Relaxed structures: amorphous Ge28As21Se51

A learned potential made each cell by melting and quenching, and DFT then relaxed it at 0 K.

A cell of the glass, with its volume free (As20Ge27Se49), relaxed in r2SCAN+rVV10:
96
Lattice="13.998 0 0 0 13.998 0 0 0 13.998" pbc="T T T"
Ge 10.23 12.742 0.231
Se 10.16 1.081 0.252
Se 8.127 8.442 0.335
Se 11.889 8.864 0.298
Se 1.84 6.576 0.381
Ge 13.491 10.593 0.426
Ge 3.011 11.418 0.411
Ge 3.979 0.742 0.716
Se 1.965 13.508 0.747
Se 7.077 3.245 1.106
As 7.284 10.202 1.756
Se 3.627 2.736 1.917
Se 12.868 1.911 1.982
Ge 13.501 4.191 2.044
Se 5.705 13.766 2.046
As 5.199 8.861 2.169
Se 10.091 11.76 2.344
As 9.152 3.714 2.36
Se 3.408 10.447 2.523
Se 13.954 11.219 2.649
Ge 5.752 2.019 2.81
Se 11.663 5.484 2.776
Ge 12.057 13.047 3.19
As 9.238 7.288 3.281
Ge 12.346 9.16 3.407
Se 9.275 1.596 3.512
Se 0.932 4.104 3.959
As 7.899 5.243 3.976
Se 0.285 7.749 3.955
As 8.102 9.389 3.989
Ge 13.578 2.094 4.235
As 5.776 8.826 4.597
Se 0.829 0.166 4.671
As 12.713 6.177 4.853
Se 5.918 2.343 5.116
Se 10.653 7.616 5.225
Se 7.219 12.368 5.169
As 5.128 11.195 5.274
Se 11.436 12.432 5.583
Ge 9.588 2.415 5.7
Ge 12.609 10.276 5.671
Se 12.046 2.424 6.061
As 9.073 4.813 6.099
Se 0.852 11.117 6.416
Ge 6.624 0.342 6.581
Se 2.73 3.348 6.677
Ge 13.566 13.502 6.731
As 6.763 5.099 7.013
Se 3.372 13.787 7.018
Se 1.774 7.004 7.17
Se 8.972 0.866 7.308
Se 7.177 7.469 7.383
Ge 0.662 2.186 7.621
Se 5.029 10.307 7.556
Se 12.104 9.052 7.729
Ge 3.916 1.84 8.377
Ge 0.168 9.979 8.46
Ge 2.482 5.056 8.555
Ge 4.393 12.331 8.568
Se 0.007 4.291 9.03
As 2.148 8.496 9.005
As 8.877 7.753 9.075
As 6.622 4.314 9.346
Se 10.514 4.337 9.279
Se 1.715 1.089 9.736
Se 6.203 13.415 9.73
As 5.066 6.21 9.806
Se 13.634 11.871 9.867
Ge 8.646 5.504 10.119
As 7.401 9.167 10.47
Se 3.024 11.869 10.461
Se 9.906 12.406 10.598
Se 12.307 1.334 10.823
Ge 0.281 2.692 10.78
Se 0.963 7.343 10.781
Se 8.326 1.904 11.195
Ge 10.481 2.844 11.156
Ge 11.848 11.222 11.264
Se 4.046 4.894 11.603
Ge 4.747 13.036 11.597
As 6.281 7.332 11.673
As 11.367 8.878 11.903
Ge 2.802 6.794 12.232
Se 12.594 5.56 12.273
Se 4.313 8.608 12.253
Se 4.49 1.249 12.432
Ge 8.967 9.527 12.366
Se 8.909 5.648 12.548
As 8.603 11.959 12.542
Se 1.354 3.019 12.874
Se 1.426 10.161 13.107
As 10.761 4.261 13.158
Se 12.532 12.534 13.268
Ge 7.773 1.062 13.488
Se 5.221 11.63 13.486
Ge 0.274 4.9 13.831

A cell of the glass, with its volume free (As22Ge29Se53), relaxed in r2SCAN+rVV10:
104
Lattice="14.2501 0 0 0 14.2501 0 0 0 14.2501" pbc="T T T"
Se 1.173 11.889 0.07
Ge 2.65 9.871 0.183
As 11.129 2.25 0.311
Se 0.65 4.467 0.339
Se 5.07 6.819 0.377
Ge 12.954 0.512 0.473
As 6.028 10.173 0.631
Se 12.015 9.175 0.653
Ge 6.236 12.603 0.834
Se 4.172 3.203 0.909
As 6.058 4.775 1.138
Se 0.915 8.318 1.352
Se 4.15 13.645 1.405
Se 0.746 0.984 1.571
Se 11.811 13.005 1.595
Se 7.503 1.431 1.839
Se 11.464 5.697 1.862
As 2.292 6.451 2.141
Ge 5.117 1.425 2.168
Ge 14.19 3.148 2.241
As 8.036 13.407 2.357
As 11.742 3.388 2.481
Se 7.189 9.665 2.632
Ge 6.305 7.335 2.696
Se 3.254 10.266 2.79
As 13.236 11.295 2.879
As 3.866 8.091 3.357
Se 0.666 6.079 3.905
As 10.962 10.94 3.979
As 1.278 3.771 4.192
As 12.788 0.922 4.31
Se 8.547 4.289 4.296
Se 11.008 8.498 4.339
Se 10.352 0.959 4.623
Ge 4.87 1.827 4.642
Ge 7.112 13.217 4.697
Se 5.127 11.951 4.852
Se 13.997 12.266 4.911
Se 4.666 4.191 4.95
As 11.896 4.81 5.377
Se 7.039 7.182 5.629
Se 3.099 7.809 5.61
Se 6.888 1.129 5.713
Ge 10.1 3.142 5.714
Se 2.999 0.796 5.761
Ge 6.833 4.773 5.845
Ge 13.936 3.605 6.117
As 11.964 11.724 6.106
Se 8.548 12.008 6.108
Se 13.524 1.31 6.544
Ge 4.039 13.052 6.631
Ge 10.352 13.646 6.632
Ge 11.253 8.211 6.667
Ge 5.096 7.7 6.875
Se 2.337 11.507 7.23
Se 11.122 5.917 7.35
Se 1.162 4.918 7.491
Se 13.21 8.966 7.822
Se 5.75 9.697 7.95
Se 9.566 2.929 8.014
Se 9.643 9.349 7.994
Ge 8.601 0.666 8.281
Ge 6.741 4.747 8.34
Se 4.624 5.901 8.35
Se 2.168 8.256 8.532
Se 5.274 13.326 8.677
As 3.875 2.685 8.823
Ge 3.576 10.159 8.818
As 8.184 6.524 9.265
Ge 11.578 9.762 9.34
Se 1.379 13.955 9.325
Se 6.182 2.796 9.588
Ge 3.619 0.432 9.746
Ge 0.768 4.359 9.769
Se 11.559 12.111 9.771
Se 13.314 2.71 9.922
Se 0.295 10.737 10.514
As 9.302 12.24 10.638
As 2.296 7.286 10.732
Se 9.605 0.394 10.821
As 2.961 3.851 10.793
Se 0.055 6.397 10.826
Se 9.569 5.34 10.86
Ge 0.522 1.158 10.984
As 6.459 7.257 10.964
Se 7.361 9.49 11.071
Se 3.863 10.599 11.109
Se 11.328 8.66 11.432
Ge 1.864 9.446 11.906
Se 3.862 0.485 12.107
Se 13.086 14.049 12.307
As 2.22 2.151 12.459
Ge 8.058 6.203 12.518
Ge 13.886 11.696 12.548
Se 6.688 13.266 12.802
Se 11.657 3.864 12.909
Ge 11.726 10.505 12.936
As 9.61 11.723 13.118
Ge 8.81 0.087 13.31
Ge 7.968 9.753 13.34
Se 7.354 4.122 13.435
As 13.655 7.899 13.649
Ge 12.827 5.564 14.21
Se 8.945 7.69 14.155

A cell of the glass, with its volume free (As20Ge27Se49), relaxed in r2SCAN+rVV10:
96
Lattice="13.9193 0 0 0 13.9193 0 0 0 13.9193" pbc="T T T"
As 9.265 2.437 0.167
Se 3.911 4.779 0.19
As 7.656 10.357 0.429
Se 0.815 6.952 0.475
As 4.241 8.943 0.486
Se 1.604 13.597 0.484
Se 7.568 6.846 0.749
As 7.351 12.759 0.848
Ge 1.683 11.244 0.938
Se 11.73 0.588 1.201
Se 13.293 10.917 1.485
Ge 10.04 4.375 1.6
As 11.158 7.829 1.586
Ge 2.482 5.765 1.795
Ge 13.625 13.244 1.869
As 8.061 5.408 2.631
As 8.836 7.738 2.566
Se 3.787 7.416 2.924
Se 2.974 10.867 2.903
Se 9.899 12.082 3.024
Se 3.868 0.794 3.144
Se 7.726 1.553 3.281
Se 1.578 4.132 3.264
As 11.739 4.012 3.406
Ge 12.052 6.58 3.482
Ge 9.891 0.539 3.993
Se 0.252 7.589 4.046
Ge 2.559 12.932 4.087
Se 0.295 13.808 4.094
Se 6.163 12 4.225
Ge 5.896 0.463 4.327
Se 5.247 3.963 4.566
As 9.704 10.533 4.758
Ge 4.556 6.246 4.899
Se 10.032 3.869 5.126
Ge 1.061 5.644 5.051
Se 10.907 7.441 5.409
Se 6.292 7.765 5.44
Ge 7.836 11.818 5.871
Se 2.197 2.083 6.144
Se 2.352 10.055 6.147
Se 11.706 11.073 6.052
Se 8.944 0.023 6.335
As 3.25 12.316 6.424
Ge 11.299 5.391 6.461
Se 5.749 1.082 6.64
As 4.406 3.099 6.635
Se 13.524 4.512 6.565
Se 2.83 6.131 6.564
Ge 10.884 12.887 7.309
As 1.053 13.071 7.378
Se 12.267 0.871 7.457
Se 8.955 8.717 7.563
Ge 6.294 7.796 7.937
Se 6.637 11.514 7.918
Se 6.431 5.331 8.093
As 2.163 1.168 8.377
Se 0.168 7.949 8.441
Ge 1.926 9.732 8.441
Se 10.52 5.445 8.692
Ge 8.515 10.587 9.014
Ge 10.478 7.778 9.195
As 12.316 9.585 9.21
Se 1.144 11.744 9.434
Se 10.332 12.131 9.479
Se 0.56 2.624 9.555
Se 3.754 8.914 9.704
Ge 12.534 1.298 9.791
Ge 5.162 4.943 10.036
Se 2.792 5.161 9.963
Se 5.175 2.536 10.133
Se 10.4 2.227 10.287
Ge 0.309 7.552 10.913
Se 13.12 5.488 11.102
Ge 2.719 7.24 11.115
Se 7.382 13.764 11.073
Se 9.303 7.66 11.241
Ge 8.332 9.861 11.317
Ge 5.325 12.218 11.411
Se 6.067 6.491 11.596
Se 12.944 9.449 11.561
Se 13.04 13.728 11.602
Ge 6.365 1.87 12.061
As 10.941 3.186 12.403
As 6.145 9.945 12.356
Se 7.666 3.728 12.793
Se 2.609 10.115 13.006
As 9.72 10.999 12.986
As 8.953 13.366 12.951
Ge 12.648 1.599 13.149
Ge 4.183 6.908 13.054
Ge 13.307 5.226 13.51
Se 0.497 3.079 13.803
As 5.093 12.814 13.84
Se 4.967 1.279 13.856
As 10.95 5.983 13.896

A cell of the glass, with its volume free (As22Ge29Se53), relaxed in r2SCAN+rVV10:
104
Lattice="14.5616 0 0 0 14.5616 0 0 0 14.5616" pbc="T T T"
Ge 12.271 10.076 0.003
Ge 0.785 4.444 0.064
Se 4.142 8.868 0.115
Se 1.71 11.107 0.075
Se 7.472 0.4 0.211
Ge 0.094 12.866 0.165
As 11.198 1.585 0.497
Se 12.369 12.379 0.615
Ge 3.013 0.299 1.002
Se 2.436 5.762 1.144
As 9.528 14.443 1.28
Se 8.987 4.326 1.37
Ge 5.98 8.153 1.434
Se 3.893 2.432 1.575
Se 4.563 13.163 1.597
As 14.268 2.961 1.841
Se 12.837 8.803 1.922
As 0.745 14.393 1.974
Ge 2.87 11.553 2.175
Ge 10.837 3.214 2.293
Se 12.745 4.7 2.447
Se 6.536 10.227 2.461
Se 5.439 6.48 3.027
As 11.095 10.143 3.014
Ge 8.957 0.775 3.536
Se 6.734 1.591 3.494
Se 1.255 12.677 3.525
Ge 4.4 10.109 3.585
Ge 3.209 2.541 3.828
Se 0.939 3.319 3.901
Se 9.682 8.476 4.039
Se 1.814 6.733 4.328
Ge 5.791 13.88 4.373
Se 10.51 2.339 4.461
Ge 3.988 7.78 4.454
Se 4.4 4.228 5.003
Se 12.337 10.659 5.018
Se 9.114 13.433 4.998
Se 3.575 0.552 5.108
Se 4.502 11.483 5.492
As 6.468 3.142 5.744
Se 1.64 9.873 5.658
As 0.523 7.786 6.046
Se 6.847 8.445 5.972
Ge 10.895 9.051 5.995
Ge 6.947 10.996 6.274
Se 0.209 0.593 6.645
As 8.438 0.266 6.849
Se 12.003 7.081 6.803
As 4.631 8.093 6.83
Ge 4.783 1.74 7.11
Se 6.143 14.13 7.073
As 12.571 14.482 7.498
Se 6.807 4.982 7.621
As 12.415 3.37 7.68
Se 9.736 10.088 7.745
Ge 1.404 10.707 7.843
Se 13.611 11.082 7.929
As 4.631 5.774 7.956
As 9.954 6.618 8.018
Se 0.001 4.29 8.338
As 1.68 7.063 8.263
Se 2.761 12.548 8.363
Ge 7.792 8.591 8.474
Ge 0.985 14.084 8.606
As 9.395 13.499 8.716
Se 6.314 10.799 8.8
Ge 10.748 4.535 9.039
As 12.492 1.557 9.343
Se 8.885 3.001 9.278
As 13.422 13.038 9.325
As 14.119 6.389 9.414
Se 2.15 9.121 9.406
Ge 10.124 1.026 9.837
Ge 7.355 12.665 10.032
Se 1.842 1.048 10.192
Se 4.946 6.861 10.154
Ge 10.792 7.548 10.201
Ge 12.718 9.32 10.355
Ge 6.806 1.612 10.67
Se 5.582 14.035 10.88
Se 11.286 11.203 11.012
Se 4.988 3.236 11.124
As 6.391 5.192 11.118
Se 11.398 5.358 11.17
Se 8.662 8.192 11.174
Ge 0.446 5.796 11.758
As 2.148 13.897 11.888
Se 10.224 0.478 12.125
Ge 9.46 10.23 12.105
Se 2.081 7.581 12.327
Se 7.741 11.824 12.25
Se 1.432 3.729 12.415
Se 14.427 14.029 12.681
Se 13.753 9.51 12.802
Ge 8.226 1.677 12.897
Se 3.236 0.976 13.287
As 5.858 5.399 13.606
Se 13.613 5.997 13.788
As 9.889 3.305 13.869
Ge 3.704 6.677 13.889
Se 7.354 7.191 14.309
Se 10.006 9.475 14.314
Ge 0.563 8.076 14.427

A cell of the glass, with its volume free (As20Ge27Se49), relaxed in r2SCAN+rVV10:
96
Lattice="13.9933 0 0 0 13.9933 0 0 0 13.9933" pbc="T T T"
As 2.001 9.863 0.307
Ge 3.864 12.733 0.305
Se 13.591 13.006 0.413
Se 8.46 2.613 0.499
Se 6.306 13.198 0.543
Se 4.692 2.872 0.955
Se 12.931 6.347 1.285
Ge 13.332 10.696 1.347
Ge 11.514 13.492 1.318
Ge 1.119 7.103 1.94
As 8.921 10.71 1.892
As 3.266 9.956 2.407
Se 11.292 1.578 2.495
Se 9.894 7.623 2.482
Se 2.86 12.368 2.467
Se 10.983 11.666 2.82
Ge 7.428 12.457 2.87
Se 1.161 1.929 2.95
Se 7.047 3.814 3.383
Se 2.116 5.545 3.446
As 1.15 9.124 3.482
As 8.406 9.077 3.727
As 11.769 8.294 3.844
Ge 13.123 1.335 4.006
Se 4.727 1.09 4.083
Se 10.755 4.622 4.056
Se 8.372 0.214 4.204
Se 5.907 11.578 4.505
Se 13.148 13.055 4.625
Ge 2.44 1.063 4.784
As 5.217 3.321 4.878
Ge 2.299 7.43 4.916
Ge 8.609 4.517 5.046
As 1.501 12.727 5.076
As 12.167 6.226 5.224
As 10.326 9.819 5.152
Se 4.51 7.93 5.626
Ge 7.184 13.031 5.901
Se 12.721 2.612 6.021
Se 7.562 6.365 6.066
Se 13.61 10.023 6.232
Se 2.392 2.573 6.633
Se 8.92 2.778 6.666
Ge 6.563 2.526 6.867
Se 1.523 6.751 7.085
As 0.404 1.383 7.285
Se 3.262 10.913 7.281
Se 8.464 11.613 7.305
Se 11.267 6.735 7.38
As 9.999 8.802 7.355
Ge 0.97 11.878 7.404
Se 6.096 0.325 7.591
As 3.86 6.698 7.632
Ge 12.008 10.163 7.974
Ge 8.12 5.485 8.299
As 9.616 13.46 8.324
Se 11.846 12.596 8.418
Se 5.812 3.989 8.669
Se 3.382 0.161 9.439
Ge 0.182 2.574 9.444
Ge 3.613 11.729 9.425
Se 12.03 3.592 9.483
Se 7.592 7.567 9.733
Se 3.533 8.064 9.682
Se 1.872 4.203 9.926
Se 13.105 9.413 9.893
Se 5.842 11.154 10.098
Ge 5.639 8.789 10.513
As 8.737 12.863 10.606
Se 8.969 3.71 10.671
Se 9.643 10.674 10.781
Ge 6.635 3.434 10.905
Se 13.873 0.921 11.14
As 1.897 11.267 11.184
Ge 12.056 11.287 11.165
Ge 1.94 13.724 11.262
Se 6.187 1.21 11.631
Ge 12.392 4.548 11.642
As 10.574 0.054 11.808
Se 11.207 6.601 11.765
Ge 0.81 5.041 11.911
Se 5.537 5.168 12
As 0.981 7.503 12.039
Ge 7.634 6.617 12.18
Ge 9.7 2.281 12.471
Ge 3.608 3.053 12.718
Se 6.124 8.521 12.797
As 3.709 10.778 12.771
Ge 12.811 7.586 13.215
Se 2.612 0.564 13.415
Se 11.695 3.185 13.437
Se 11.868 9.744 13.503
Se 9.721 13.095 13.824
Se 1.69 4.099 13.87
As 2.525 7.483 13.935
Ge 6.392 1.632 13.984

A cell of the glass, with its volume free (As22Ge29Se53), relaxed in r2SCAN+rVV10:
104
Lattice="14.2183 0 0 0 14.2183 0 0 0 14.2183" pbc="T T T"
As 5.124 12.485 0.102
Se 6.376 3.997 0.197
Se 4.211 8.55 0.195
Se 2.951 5.047 0.341
Se 2.522 0.233 0.428
As 13.045 13.308 0.394
Ge 12.025 1.315 0.565
As 6.379 0.228 1.04
Se 12.113 6.78 1.179
As 13.984 2.321 1.577
Ge 11.098 8.919 1.702
Ge 4.226 1.225 1.831
As 1.076 5.166 1.877
As 0.603 0.039 1.953
Se 10.238 1.946 2.002
Ge 4.164 3.754 1.964
Se 9.554 12.393 2.11
Se 6.779 6.394 2.206
Ge 11.918 12.354 2.326
As 4.859 9.245 2.392
Se 12.87 10.179 2.673
Se 3.129 10.964 2.798
As 8.879 8.899 2.873
As 1.308 7.34 3.251
Se 2.135 3.712 3.454
As 3.775 7.313 3.505
Ge 12.331 2.12 3.601
As 8.806 14.182 3.552
Se 12.407 4.732 3.743
As 8.666 6.524 3.678
Ge 5.549 4.879 3.757
Se 7.34 3.109 4.045
Se 6.881 12.426 3.992
Se 3.602 0.724 4.095
Se 12.553 13.461 4.352
Se 9.213 10.104 4.887
Se 12.13 7.847 5.079
Ge 2.991 10.501 5.109
Ge 5.265 13.633 5.156
As 1.499 6.227 5.479
Se 7.133 7.081 5.492
As 10.434 13.705 5.549
Se 0.393 2.223 5.646
Ge 13.925 4.521 5.602
Ge 10.882 5.582 5.624
Se 4.041 8.44 5.632
Se 0.686 10.363 5.909
Ge 6.523 2.904 6.229
Se 4.383 3.999 6.316
Se 10.758 1.782 6.363
Ge 0.073 8.041 6.359
Ge 10.509 8.925 6.478
Se 3.856 12.191 6.538
Se 6.47 0.602 6.901
Ge 13.009 1.745 7.358
Se 12.406 4.878 7.406
Ge 7.908 6.247 7.548
Se 11.252 10.821 7.7
Se 8.149 3.87 7.797
Se 7.08 10.673 7.782
Se 13.626 13.704 7.981
Se 9.956 7.29 8.177
Ge 3.441 3.155 8.387
Se 3.052 0.788 8.519
Se 13.811 7.984 8.634
Se 1.452 4.397 8.684
Ge 14.11 10.439 8.677
Ge 9.154 11.276 8.799
Se 9.321 13.633 9.141
Se 6.35 7 9.196
Ge 0.847 0.736 9.436
As 13.89 2.936 9.452
Ge 6.951 9.262 9.694
As 5.857 1.759 10.108
As 2.056 10.357 10.126
Se 4.841 3.929 10.211
Se 11.131 2.195 10.486
Ge 11.466 13.858 10.712
Se 8.948 9.986 10.781
Se 12.686 11.004 11.04
Se 5.113 9.613 11.153
As 8.511 4.459 11.37
Se 11.697 7.436 11.385
Se 1.578 8.365 11.453
Ge 8.205 13.6 11.511
As 7.838 2.012 11.586
Ge 0.75 11.744 11.626
Se 0.72 14.12 11.687
As 4.233 1.181 11.933
Se 4.747 13.048 11.979
As 6.492 5.527 12.437
Ge 11.623 2.724 12.741
Ge 12.504 9.283 12.698
Se 10.18 13.463 12.821
Se 13.448 4.325 12.875
Se 7.878 7.436 13.101
Ge 11.759 5.949 13.192
Ge 6.182 9.18 13.24
Ge 6.153 1.841 13.376
Se 9.799 4.397 13.459
As 0.622 8.874 13.594
Se 10.58 10.059 13.912
Se 1.266 11.132 13.865
Se 7.193 11.136 14.12
